Relaxed structures from a DFT study of interstitial H in amorphous InGaZnO4

They can include metastable forms and reference structures, such as a clean host or a free molecule. Learned potentials proposed many of the starting structures, and made any amorphous part.

A periodic cell (24 Ga, 1 H, 24 In, 96 O and 24 Zn atoms, charge -1), relaxed in r2SCAN:
169
Lattice="12.9342 0 0 0 12.9342 0 0 0 12.9342" pbc="T T T"
O 1.135 1.388 0.014
O 0.495 11.301 0.098
O 12.046 3.216 0.179
O 11.566 8.618 0.237
In 7.733 8.753 0.196
O 5.506 11.212 0.186
O 1.971 4.402 0.268
In 10.243 11.847 0.29
In 10.226 4.093 0.649
Zn 3.829 3.769 0.833
O 8.253 5.236 0.807
O 10.889 6.08 0.942
O 1.009 7.021 0.933
O 8.835 2.542 0.987
Zn 7.119 3.627 1.141
O 2.706 9.595 1.06
Zn 7.156 11.434 1.245
O 10.988 0.364 1.505
Zn 2.184 1.315 1.623
Zn 12.142 1.949 1.628
O 4.646 7.536 1.552
In 4.697 9.947 1.63
Ga 1.58 10.99 1.589
O 9.067 8.126 1.836
Ga 10.747 8.925 1.86
O 6.754 9.541 1.911
O 2.762 12.4 1.858
Zn 12.473 6.402 2.02
In 2.57 7.692 2.025
Ga 8.863 6.321 2.167
O 7.855 12.835 2.197
O 10.409 10.678 2.27
O 5.664 3.948 2.381
O 3.072 2.863 2.474
In 9.379 1.326 2.733
O 10.763 2.998 2.742
O 0.461 1.04 2.797
In 5.278 5.943 2.943
O 0.351 10.83 2.938
Zn 11.982 12.279 2.939
O 11.795 8.001 3.094
O 5.161 0.509 3.18
O 0.039 4.965 3.151
O 3.111 5.946 3.206
O 7.253 6.584 3.226
H 4.686 10.791 3.205
Zn 4.875 2.438 3.332
In 1.905 4.217 3.54
Zn 7.42 8.641 3.493
Ga 3.594 12.505 3.506
O 9.752 5.773 3.703
O 2.334 8.736 3.781
Ga 6.856 12.883 3.83
O 7.806 1.485 4.242
O 10.461 12.91 4.164
In 11.441 4.164 4.336
In 0.327 9.2 4.309
In 9.669 10.902 4.39
Ga 0.926 1.282 4.538
O 7.496 11.211 4.46
O 2.792 0.999 4.627
O 9.017 8.819 4.705
O 2.881 11.327 4.668
In 10.655 7.449 4.844
Zn 7.951 5.587 4.86
O 0.748 3.064 4.956
Zn 2.357 6.7 5.022
O 5.452 5.957 5.143
O 6.215 8.837 5.121
O 0.507 7.223 5.223
O 11.491 9.816 5.204
O 5.178 2.796 5.306
Ga 3.157 9.591 5.317
O 0.024 0.12 5.632
O 2.817 4.72 5.641
Ga 6.221 10.763 5.823
O 5.881 12.711 5.754
O 11.046 2.758 5.9
O 8.136 3.971 5.879
Ga 4.644 4.496 5.921
O 11.116 5.599 5.931
O 3.488 7.871 6.002
Zn 1.469 11.871 5.984
In 7.166 2.113 6.088
Ga 5.263 7.6 6.133
In 10.877 0.611 6.199
In 4.198 0.961 6.219
O 1.47 9.896 6.197
Zn 7.95 8.521 6.36
O 8.024 6.614 6.514
O 4.518 10.269 6.535
O 10.005 11.515 6.496
Ga 9.661 3.533 6.84
In 1.494 3.47 6.879
In 12.689 6.553 7.009
O 10.903 8.002 7.041
Ga 11.12 9.946 7.059
O 8.967 1.744 7.159
O 7.272 10.107 7.296
O 2.88 12.544 7.356
O 3.292 2.468 7.543
O 5.408 4.594 7.624
Zn 9.701 6.564 7.709
O 5.859 1.634 7.851
Zn 8.673 11.31 7.883
O 0.662 1.876 7.978
O 0.631 4.947 7.966
O 5.671 7.629 7.955
Ga 1.125 9.478 7.972
O 12.605 10.627 8.037
Ga 3.748 11.049 8.031
O 9.731 4.669 8.325
Ga 4.825 3.066 8.446
In 6.962 5.996 8.391
O 0.716 7.776 8.366
O 11.001 0.515 8.498
Zn 2.178 0.942 8.617
O 10.127 10.243 8.788
O 8.42 7.466 8.921
O 2.608 9.938 8.933
Zn 6.119 0.131 9.013
Zn 9.164 1.236 9.033
In 6.17 9.317 9.109
O 5.209 11.353 9.071
O 8.02 12.605 9.114
Ga 12.334 1.621 9.267
In 11.57 11.639 9.588
Zn 0.403 4.477 9.798
O 11.777 3.243 9.89
Ga 10.073 4.007 10.055
Zn 0.122 7.52 10.148
In 9.499 8.724 10.123
O 4.548 3.228 10.204
O 0.033 0.135 10.254
O 2.951 0.712 10.315
O 8.969 2.588 10.322
O 7.06 5.154 10.26
O 7.702 9.848 10.391
O 11.201 7.551 10.498
O 1.51 3.144 10.749
O 4.887 9.426 10.845
Ga 3.156 2.374 11.049
O 0.763 9.146 11.034
O 0.496 5.891 11.112
In 2.815 9.219 11.064
In 7.933 11.77 11.085
O 5.997 12.791 11.077
Zn 5.889 4.117 11.329
Ga 4.847 11.271 11.355
O 9.997 5.08 11.547
O 11.128 10.838 11.489
O 3.026 11.255 11.612
Zn 7.984 6.023 11.723
In 1.533 12.699 11.679
O 9.29 0.173 11.818
O 3.145 7.229 11.953
O 9.086 7.684 11.963
Zn 8.52 1.915 12.081
Ga 10.777 6.892 12.184
O 6.492 7.366 12.247
Ga 12.538 9.857 12.238
Zn 5.474 1.21 12.318
O 6.691 2.658 12.387
Ga 1.711 6.075 12.444
Ga 0.783 3.156 12.456
O 3.832 2.041 12.747
Ga 4.834 6.848 12.686
O 4.897 5.026 12.772
O 8.475 10.712 12.891

A periodic cell (24 Ga, 1 H, 24 In, 96 O and 24 Zn atoms, charge -1), relaxed in HSE06:
169
Lattice="12.9342 0 0 0 12.9342 0 0 0 12.9342" pbc="T T T"
O 1.147 1.397 0.002
O 0.52 11.294 0.107
O 12.045 3.216 0.189
O 11.568 8.641 0.245
In 7.747 8.724 0.224
O 1.962 4.414 0.25
O 5.473 11.243 0.283
In 10.216 11.836 0.285
In 10.227 4.109 0.61
Zn 3.804 3.768 0.821
O 8.271 5.239 0.812
O 10.923 6.07 0.913
O 1.037 7.012 0.939
O 8.856 2.558 0.976
Zn 7.127 3.635 1.13
O 2.739 9.605 1.122
Zn 7.179 11.408 1.269
O 10.965 0.345 1.501
Zn 2.156 1.322 1.633
Zn 12.103 1.948 1.639
O 4.646 7.514 1.575
Ga 1.591 10.99 1.606
In 4.709 9.946 1.71
O 9.08 8.095 1.83
Ga 10.749 8.919 1.868
O 6.763 9.516 1.917
O 2.753 12.414 1.876
Zn 12.488 6.389 2.015
In 2.58 7.69 2.032
Ga 8.843 6.305 2.189
O 7.837 12.85 2.196
O 10.379 10.665 2.267
O 5.668 3.955 2.38
O 3.053 2.876 2.483
In 9.367 1.325 2.727
O 0.445 1.052 2.804
O 10.745 2.983 2.764
O 0.336 10.815 2.928
Zn 11.968 12.271 2.931
In 5.268 5.93 2.958
O 11.793 7.993 3.097
O 5.148 0.515 3.202
O 0.033 4.955 3.17
O 3.105 5.941 3.215
O 7.241 6.565 3.239
Zn 4.868 2.453 3.333
H 4.719 10.732 3.298
Zn 7.417 8.617 3.503
Ga 3.57 12.54 3.52
In 1.899 4.226 3.558
O 9.744 5.774 3.715
O 2.317 8.715 3.787
Ga 6.85 12.895 3.832
O 7.8 1.493 4.238
O 10.445 12.894 4.165
In 11.424 4.162 4.334
In 0.32 9.198 4.306
In 9.666 10.898 4.399
Ga 0.911 1.296 4.541
O 7.498 11.227 4.462
O 2.779 1.002 4.647
O 2.845 11.323 4.623
O 9.029 8.816 4.693
In 10.663 7.452 4.84
Zn 7.958 5.577 4.881
O 0.765 3.069 4.971
Zn 2.362 6.715 5.029
O 5.43 5.969 5.149
O 6.229 8.832 5.128
O 0.509 7.235 5.231
O 11.492 9.812 5.2
O 5.177 2.812 5.313
Ga 3.145 9.599 5.29
O 0.016 0.133 5.631
O 2.815 4.724 5.647
Ga 6.228 10.774 5.816
O 5.88 12.732 5.756
O 11.036 2.743 5.88
O 8.136 3.954 5.896
Ga 4.637 4.507 5.931
O 11.127 5.612 5.915
O 3.492 7.891 6.002
Zn 1.467 11.881 5.964
In 7.166 2.106 6.082
Ga 5.26 7.616 6.137
In 10.875 0.597 6.186
In 4.204 0.98 6.215
O 1.471 9.907 6.187
Zn 7.952 8.519 6.341
O 7.997 6.612 6.531
O 4.509 10.291 6.472
O 10.015 11.504 6.5
Ga 9.659 3.491 6.84
In 1.504 3.472 6.884
In 12.693 6.552 6.998
O 10.892 7.995 7.024
O 8.968 1.712 7.142
Ga 11.127 9.935 7.056
O 7.285 10.111 7.274
O 2.88 12.555 7.33
O 3.303 2.473 7.535
O 5.39 4.617 7.634
Zn 9.703 6.51 7.673
O 5.873 1.651 7.85
O 0.635 4.951 7.947
Zn 8.685 11.293 7.899
O 0.678 1.892 7.992
O 5.683 7.677 7.962
Ga 1.131 9.473 7.954
O 12.607 10.611 8.038
Ga 3.743 11.053 7.978
O 9.784 4.621 8.31
Ga 4.833 3.073 8.44
In 6.932 6.03 8.411
O 0.695 7.784 8.353
O 11.015 0.508 8.496
Zn 2.189 0.935 8.61
O 10.147 10.232 8.796
O 2.624 9.934 8.901
Zn 6.126 0.121 8.994
Zn 9.173 1.222 9.022
O 8.479 7.365 8.95
O 5.229 11.36 8.953
In 6.14 9.388 9.089
O 8.023 12.6 9.123
Ga 12.345 1.614 9.265
In 11.583 11.63 9.58
Zn 0.43 4.476 9.784
O 11.803 3.232 9.906
Ga 10.101 3.992 10.05
Zn 0.126 7.541 10.148
In 9.493 8.697 10.093
O 0.037 0.122 10.245
O 4.543 3.202 10.195
O 2.926 0.706 10.323
O 9.007 2.571 10.32
O 7.015 5.166 10.258
O 7.721 9.851 10.316
O 11.213 7.589 10.529
O 1.517 3.149 10.757
O 4.891 9.494 10.842
Ga 3.148 2.364 11.048
O 0.781 9.157 11.043
In 2.825 9.236 11.027
O 0.549 5.909 11.075
In 7.915 11.744 11.072
O 5.97 12.742 11.088
Zn 5.857 4.114 11.328
O 9.992 5.083 11.527
O 11.159 10.882 11.504
Ga 4.822 11.276 11.48
O 3.002 11.254 11.628
Zn 7.988 6.04 11.681
In 1.514 12.701 11.684
O 9.229 0.144 11.847
O 3.162 7.261 11.953
O 9.083 7.695 11.951
Zn 8.524 1.915 12.077
Ga 10.772 6.92 12.193
Ga 12.548 9.868 12.241
Zn 5.487 1.212 12.311
O 6.489 7.38 12.263
O 6.696 2.66 12.38
Ga 1.729 6.092 12.429
Ga 0.778 3.162 12.455
O 3.843 2.046 12.733
Ga 4.838 6.853 12.702
O 4.88 5.035 12.772
O 8.45 10.684 12.873

A periodic cell (24 Ga, 1 H, 24 In, 96 O and 24 Zn atoms, charge -1), relaxed in r2SCAN:
169
Lattice="12.9342 0 0 0 12.9342 0 0 0 12.9342" pbc="T T T"
Zn 5.421 0.857 0.096
O 1.023 1.385 0.079
O 8.19 10.764 0.081
O 12.098 3.293 0.157
O 0.38 11.229 0.166
O 2.038 4.398 0.27
O 11.558 8.558 0.298
In 7.532 8.755 0.287
In 10.078 11.768 0.31
In 4.564 10.345 0.427
In 10.243 4.097 0.637
Zn 3.884 3.729 0.828
O 8.208 5.271 0.8
O 8.85 2.566 0.949
O 10.877 6.079 1.043
O 1.106 6.998 0.993
Zn 7.111 3.625 1.052
O 2.691 9.631 1.151
O 10.949 0.324 1.44
O 5.213 12.207 1.386
Zn 12.172 1.864 1.467
O 4.681 7.195 1.476
Zn 7.053 11.38 1.595
Zn 2.147 1.346 1.664
Ga 1.485 10.929 1.66
O 2.616 12.393 1.731
O 8.962 8.147 1.883
Ga 10.684 8.881 1.897
In 2.733 7.726 2.026
O 6.47 9.554 2.02
Zn 12.544 6.393 2.058
Ga 8.835 6.316 2.182
O 5.678 3.941 2.336
O 10.361 10.648 2.283
O 7.934 12.891 2.273
O 3.123 2.816 2.546
In 9.444 1.38 2.696
O 10.802 3.02 2.652
O 0.393 0.984 2.778
Zn 11.919 12.287 2.919
In 5.275 5.887 3.006
Ga 3.993 12.392 2.961
O 11.758 7.978 3.134
O 0.328 10.876 3.062
O 0.09 4.979 3.296
O 3.095 5.954 3.334
O 7.249 6.574 3.296
H 4.933 10.155 3.269
Zn 4.949 2.537 3.392
Zn 7.34 8.625 3.495
In 1.951 4.172 3.626
O 5.246 0.635 3.724
O 9.749 5.805 3.726
O 2.265 8.745 3.771
O 4.308 10.693 3.797
Ga 7.032 0.081 3.901
In 11.326 4.238 4.237
O 10.399 12.918 4.159
O 7.927 1.61 4.345
In 0.287 9.187 4.326
O 2.771 0.203 4.444
In 9.643 10.917 4.429
Ga 1.036 0.957 4.472
O 7.435 11.317 4.557
O 8.963 8.849 4.715
In 10.619 7.471 4.916
O 1.24 2.705 4.983
Zn 7.936 5.705 4.952
Zn 2.292 6.702 5.077
O 5.479 5.931 5.21
O 6.203 8.837 5.207
Ga 3.244 9.571 5.154
O 11.446 9.78 5.232
O 5.156 2.851 5.356
O 0.461 7.282 5.358
O 12.797 0.126 5.627
O 11.198 2.853 5.839
O 2.765 4.766 5.773
In 4.114 0.838 5.914
Ga 6.185 10.784 5.887
O 8.299 4.133 5.957
Ga 4.58 4.521 6
O 11.045 5.545 5.97
O 3.489 7.903 5.979
In 7.291 2.349 6.148
O 1.579 10.036 6.052
In 10.789 0.712 6.182
Ga 5.248 7.562 6.186
O 5.919 12.72 6.266
Zn 7.914 8.582 6.367
O 4.408 10.402 6.401
O 9.955 11.507 6.531
Zn 0.881 11.855 6.601
O 8.032 6.693 6.659
Ga 9.907 3.76 6.84
In 1.545 3.331 6.921
In 12.623 6.43 7.064
O 10.841 7.985 7.092
Ga 11.084 9.938 7.066
O 9.179 1.892 7.164
O 2.621 12.511 7.249
O 7.197 10.107 7.4
O 3.441 2.244 7.502
O 5.292 4.624 7.707
Ga 1.168 9.366 7.791
O 12.689 10.668 7.902
Ga 3.628 11.087 7.884
O 6.377 1.994 7.989
O 0.629 4.831 7.965
Zn 9.61 6.714 7.959
O 5.608 7.518 8.003
Zn 8.687 11.24 8.003
O 0.774 1.795 8.12
Zn 6.328 0.081 8.197
Ga 4.918 2.971 8.431
O 9.882 4.789 8.425
In 6.913 5.895 8.434
O 0.645 7.752 8.352
O 11.026 0.482 8.558
Zn 2.359 0.88 8.674
O 2.553 9.939 8.838
O 10.217 10.189 8.794
O 4.841 12.011 8.871
Zn 9.142 1.278 9.026
O 7.98 12.632 9.114
O 8.246 7.548 9.179
Ga 12.371 1.561 9.337
In 6.408 8.999 9.255
In 11.561 11.616 9.626
Zn 0.52 4.386 9.82
O 11.847 3.204 9.945
Ga 10.15 4 10.12
O 4.581 3.046 10.19
Zn 0.12 7.497 10.181
O 0.033 0.052 10.34
O 7.097 5.031 10.287
In 9.566 8.831 10.319
O 3.008 0.5 10.445
O 9.038 2.587 10.388
O 4.846 9.788 10.431
O 7.821 9.972 10.374
O 11.192 7.539 10.574
Ga 4.403 11.806 10.638
O 1.629 3.013 10.772
In 2.886 9.151 10.909
Ga 3.276 2.222 11.145
O 0.587 5.851 11.081
O 0.802 9.112 11.062
In 7.679 11.852 11.137
Zn 6.004 3.815 11.293
O 11.033 10.679 11.484
O 5.79 12.557 11.544
O 10.023 5.109 11.591
Zn 7.951 6.078 11.676
O 3.025 11.176 11.744
O 9.233 0.09 11.789
In 1.441 12.635 11.848
O 3.199 7.2 11.87
O 6.406 7.449 12.023
Zn 8.471 1.836 12.092
O 9.041 7.726 12.09
Ga 12.514 9.775 12.248
Ga 10.729 6.893 12.273
Ga 0.843 3.171 12.447
O 6.596 2.374 12.513
Ga 1.756 6.085 12.457
O 4.99 4.864 12.638
Ga 4.87 6.681 12.613
O 3.773 1.93 12.887

A periodic cell (24 Ga, 1 H, 24 In, 96 O and 24 Zn atoms, charge -1), relaxed in HSE06:
169
Lattice="12.9342 0 0 0 12.9342 0 0 0 12.9342" pbc="T T T"
Zn 5.411 0.854 0.063
O 1.039 1.385 0.072
O 8.203 10.748 0.071
O 12.086 3.272 0.162
O 0.425 11.236 0.161
O 2.014 4.41 0.26
O 11.562 8.583 0.3
In 7.531 8.755 0.316
In 10.07 11.77 0.306
In 4.616 10.266 0.404
In 10.246 4.104 0.632
Zn 3.852 3.737 0.82
O 8.235 5.253 0.824
O 8.87 2.566 0.946
O 10.918 6.066 1.011
O 1.133 6.995 1.002
Zn 7.118 3.615 1.068
O 2.715 9.648 1.182
O 10.94 0.307 1.446
O 5.219 12.201 1.367
Zn 12.15 1.86 1.483
O 4.665 7.18 1.503
Zn 7.049 11.382 1.573
Zn 2.127 1.348 1.682
Ga 1.511 10.942 1.661
O 2.619 12.413 1.771
O 8.983 8.119 1.873
Ga 10.69 8.877 1.901
In 2.736 7.746 2.034
Zn 12.559 6.385 2.054
O 6.529 9.555 2.067
Ga 8.811 6.31 2.207
O 10.35 10.637 2.293
O 7.951 12.875 2.286
O 5.687 3.941 2.359
O 3.1 2.839 2.552
In 9.443 1.372 2.693
O 10.784 3.014 2.675
O 0.381 0.995 2.795
Zn 11.921 12.279 2.92
Ga 4.033 12.382 2.936
In 5.265 5.874 3.013
O 0.331 10.864 3.045
O 11.765 7.977 3.137
O 0.077 4.968 3.304
O 3.087 5.95 3.339
O 7.235 6.562 3.31
H 4.947 10.162 3.285
Zn 4.922 2.534 3.396
Zn 7.348 8.613 3.525
In 1.937 4.184 3.642
O 5.26 0.63 3.713
O 9.741 5.806 3.735
O 2.274 8.749 3.781
O 4.321 10.698 3.807
Ga 7.039 0.073 3.899
In 11.313 4.241 4.247
O 10.395 12.904 4.168
O 7.929 1.598 4.347
In 0.295 9.192 4.32
In 9.648 10.909 4.435
O 2.777 0.253 4.456
Ga 1.039 0.981 4.483
O 7.447 11.328 4.59
O 8.979 8.845 4.723
In 10.636 7.484 4.908
O 1.213 2.731 4.994
Zn 7.952 5.685 4.959
Zn 2.316 6.715 5.074
O 5.454 5.93 5.206
O 6.211 8.835 5.231
Ga 3.247 9.578 5.164
O 11.46 9.776 5.231
O 5.154 2.846 5.357
O 0.489 7.302 5.361
O 12.798 0.146 5.634
O 11.167 2.858 5.839
O 2.77 4.757 5.774
In 4.11 0.827 5.925
O 11.077 5.593 5.939
Ga 6.186 10.787 5.897
O 8.29 4.102 5.96
Ga 4.58 4.513 6
O 3.501 7.915 5.983
O 1.578 10.038 6.046
In 7.274 2.329 6.134
In 10.789 0.704 6.169
Ga 5.251 7.555 6.187
O 5.904 12.722 6.273
Zn 7.924 8.565 6.368
O 4.41 10.408 6.411
O 9.961 11.487 6.535
Zn 0.873 11.855 6.596
O 7.996 6.667 6.665
In 1.557 3.332 6.924
Ga 9.866 3.69 6.862
In 12.647 6.426 7.037
O 10.801 7.998 7.079
Ga 11.081 9.931 7.067
O 9.168 1.849 7.154
O 2.608 12.501 7.247
O 7.205 10.104 7.398
O 3.448 2.242 7.49
O 5.291 4.623 7.703
Ga 1.154 9.366 7.777
O 0.648 4.84 7.947
Zn 9.602 6.673 7.915
O 12.68 10.668 7.895
Ga 3.616 11.082 7.894
O 6.371 1.996 7.971
O 5.607 7.518 8.003
Zn 8.699 11.227 8.018
O 0.786 1.817 8.132
Zn 6.318 0.085 8.211
O 0.591 7.768 8.335
Ga 4.918 2.971 8.425
O 9.889 4.757 8.409
In 6.885 5.904 8.45
O 11.035 0.479 8.562
Zn 2.365 0.873 8.669
O 2.533 9.928 8.822
O 10.234 10.19 8.818
O 4.787 12.073 8.865
Zn 9.144 1.253 9.03
O 8.244 7.543 9.148
O 7.973 12.617 9.115
In 6.412 9.016 9.212
Ga 12.379 1.563 9.334
In 11.572 11.617 9.626
Zn 0.531 4.396 9.809
O 11.853 3.207 9.938
Ga 10.158 3.993 10.119
O 4.564 3.058 10.176
Zn 0.11 7.517 10.181
O 0.038 0.051 10.328
O 7.079 5.042 10.287
In 9.543 8.799 10.292
O 4.822 9.799 10.302
O 7.823 9.968 10.339
O 9.057 2.575 10.379
O 2.984 0.53 10.454
O 11.184 7.558 10.59
Ga 4.418 11.78 10.633
O 1.62 3.034 10.785
In 2.895 9.164 10.903
Ga 3.262 2.238 11.14
O 0.614 5.873 11.059
O 0.816 9.107 11.079
In 7.676 11.826 11.138
Zn 5.968 3.831 11.302
O 11.076 10.736 11.506
O 5.803 12.569 11.503
O 10.01 5.109 11.582
Zn 7.953 6.076 11.685
O 3.004 11.179 11.684
O 9.194 0.078 11.807
In 1.446 12.644 11.83
O 3.208 7.217 11.868
Zn 8.466 1.843 12.087
O 6.428 7.423 12.085
O 9.036 7.741 12.085
Ga 10.719 6.912 12.28
Ga 12.532 9.794 12.256
Ga 1.76 6.099 12.447
O 6.598 2.392 12.516
Ga 0.833 3.167 12.454
O 4.965 4.881 12.649
Ga 4.865 6.697 12.636
O 3.781 1.951 12.872

A periodic cell (24 Ga, 24 In, 96 O and 24 Zn atoms), relaxed in r2SCAN:
168
Lattice="12.9342 0 0 0 12.9342 0 0 0 12.9342" pbc="T T T"
O 8.348 10.749 0.005
O 1.125 1.323 0.119
In 7.586 8.784 0.112
O 12.152 3.251 0.21
O 0.495 11.205 0.208
O 2.055 4.39 0.339
O 11.533 8.588 0.319
In 10.172 11.828 0.291
In 10.297 4.101 0.659
O 8.214 5.27 0.789
Zn 3.908 3.69 0.86
O 8.898 2.575 0.968
O 10.873 6.099 1.028
O 1.109 7.018 1.038
In 4.416 10.673 0.988
Zn 7.138 3.626 1.086
O 2.724 9.551 1.113
O 5.522 12.319 1.184
O 11.014 0.346 1.469
O 4.655 7.17 1.543
Zn 7.221 11.41 1.456
Zn 12.241 1.873 1.562
Zn 2.281 1.212 1.67
O 6.326 9.627 1.681
Ga 1.503 10.841 1.746
O 8.884 8.197 1.83
Ga 10.632 8.909 1.904
O 2.825 12.193 1.967
Zn 12.508 6.447 2.068
In 2.723 7.679 2.132
Ga 8.776 6.356 2.165
O 10.362 10.683 2.284
O 8.074 12.845 2.285
O 5.676 3.9 2.361
O 3.103 2.769 2.573
In 9.475 1.403 2.73
O 10.849 3.02 2.7
O 0.502 0.939 2.798
Zn 11.907 12.261 2.942
In 5.251 5.837 3.04
O 11.707 8.001 3.142
O 0.309 10.867 3.095
O 0.054 5.019 3.275
O 7.192 6.62 3.255
Zn 7.182 8.684 3.343
Zn 4.92 2.49 3.41
O 3.066 5.901 3.375
In 1.884 4.143 3.557
Ga 3.763 12.374 3.56
O 5.205 0.593 3.655
O 9.687 5.82 3.705
O 2.233 8.915 3.718
Ga 6.984 0.046 3.789
O 10.412 0.001 4.179
O 4.334 10.79 4.237
O 7.847 1.587 4.301
In 11.325 4.274 4.281
In 0.267 9.17 4.38
In 9.581 10.947 4.404
O 7.359 11.297 4.491
Ga 0.911 1.091 4.556
O 8.905 8.889 4.606
O 2.682 0.44 4.711
Zn 7.901 5.711 4.919
In 10.539 7.51 4.899
O 1.004 2.858 5.002
O 6.15 8.807 5.098
O 5.487 5.892 5.223
Zn 2.252 6.567 5.154
Ga 3.226 9.561 5.221
O 11.415 9.779 5.236
O 5.109 2.825 5.377
O 0.48 7.266 5.359
O 12.77 0.148 5.697
Ga 5.923 10.746 5.678
O 2.769 4.716 5.824
O 11.112 2.864 5.858
O 11.019 5.621 5.949
O 3.467 7.823 5.864
O 8.217 4.132 5.969
Ga 4.582 4.506 6.038
In 7.234 2.325 6.11
O 1.571 10.036 6.138
In 10.752 0.707 6.212
In 4.117 0.94 6.172
Ga 5.223 7.568 6.158
Zn 7.852 8.628 6.251
O 5.767 12.61 6.272
O 9.948 11.518 6.507
O 8.011 6.736 6.581
Zn 0.913 11.884 6.626
O 4.426 10.09 6.685
Ga 9.803 3.705 6.861
In 1.486 3.383 6.96
In 12.587 6.487 7.081
O 10.826 8.015 7.099
Ga 11.074 9.959 7.072
O 9.094 1.858 7.163
O 7.15 10.095 7.332
O 2.648 12.494 7.352
O 3.36 2.323 7.626
O 5.326 4.598 7.734
Zn 9.581 6.68 7.843
O 6.201 1.867 7.876
Ga 1.155 9.423 7.901
O 12.659 10.703 7.932
Zn 8.638 11.202 7.896
O 0.574 4.88 8.013
O 5.582 7.513 7.976
Ga 3.624 11.043 7.979
O 0.736 1.804 8.117
Zn 6.323 12.893 8.173
O 9.843 4.774 8.405
In 6.907 5.922 8.426
O 0.632 7.786 8.379
Ga 4.908 2.98 8.497
O 11.006 0.502 8.575
Zn 2.279 0.877 8.755
O 10.178 10.22 8.807
Zn 9.126 1.258 9.037
O 2.495 10.004 9.011
O 4.891 11.894 8.952
O 8.241 7.532 9.088
In 6.361 9.072 9.142
O 8.006 12.588 9.061
Ga 12.353 1.573 9.355
In 11.545 11.637 9.634
Zn 0.514 4.392 9.873
O 11.844 3.211 9.973
Ga 10.143 4.006 10.108
Zn 0.176 7.495 10.216
In 9.541 8.748 10.214
O 0.064 0.055 10.331
O 4.608 3.009 10.253
O 7.102 5.044 10.279
O 9.021 2.598 10.36
O 7.76 9.869 10.444
O 3 0.455 10.486
O 11.242 7.584 10.588
O 4.882 9.72 10.557
Ga 4.546 11.692 10.736
O 1.647 3.001 10.816
O 0.612 5.855 11.133
In 2.92 9.169 11.076
In 7.8 11.826 11.072
Ga 3.288 2.177 11.183
O 0.851 9.09 11.156
Zn 6.015 3.855 11.31
O 5.94 12.623 11.411
O 11.139 10.766 11.524
O 10.064 5.092 11.595
Zn 7.946 6.027 11.713
O 9.302 0.121 11.752
In 1.479 12.595 11.832
O 3.214 7.2 11.946
O 9.054 7.676 12.015
O 3.221 11.194 11.968
Zn 8.528 1.862 12.093
O 6.396 7.407 12.069
Ga 10.748 6.89 12.253
Ga 12.535 9.775 12.288
O 6.67 2.439 12.5
Ga 0.898 3.126 12.509
Ga 1.766 6.08 12.521
O 4.99 4.849 12.678
Ga 4.873 6.661 12.687
Zn 5.546 0.906 12.915
O 3.826 1.892 12.918
